Relaxed structures from a DFT study of gaseous Rh(C2H4)(CO); name: carbonyl(ethylene)rhodium

They can include metastable forms and fragments. An ion may have rearranged or come apart. Learned potentials proposed many of the starting structures.

The neutral form of Rh(C2H4)(CO) (3 C, 4 H, 1 O and 1 Rh atoms, doublet), relaxed in ωB97X-D3(BJ):
9
pbc="F F F"
Rh -0.925 -0.032 0.546
C 0.913 0.028 -0.55
C -0.032 -0.663 -1.309
H 1.674 -0.506 0.012
H 1.156 1.062 -0.771
H -0.527 -0.173 -2.143
H -0.007 -1.749 -1.356
C -1.127 0.762 2.274
O -1.126 1.271 3.296

The cation of Rh(C2H4)(CO) (3 C, 4 H, 1 O and 1 Rh atoms, charge +1, singlet), relaxed in ωB97X-D3(BJ):
9
pbc="F F F"
Rh 0.635 -0.181 1.34
C 0.513 0.731 -0.544
C -0.757 0.72 0.059
H 1.153 1.609 -0.469
H 0.745 0.066 -1.368
H -1.117 1.59 0.606
H -1.534 0.047 -0.289
C 0.292 -1.799 0.581
O 0.069 -2.785 0.084

The anion of Rh(C2H4)(CO) (3 C, 4 H, 1 O and 1 Rh atoms, charge -1, singlet), relaxed in ωB97X-D3(BJ):
9
pbc="F F F"
Rh -1.063 -0.039 0.48
C 0.781 0.02 -0.374
C -0.073 -0.645 -1.315
H 1.517 -0.56 0.185
H 1.113 1.039 -0.578
H -0.389 -0.115 -2.214
H 0.019 -1.724 -1.447
C -1.046 0.745 2.118
O -0.859 1.279 3.144
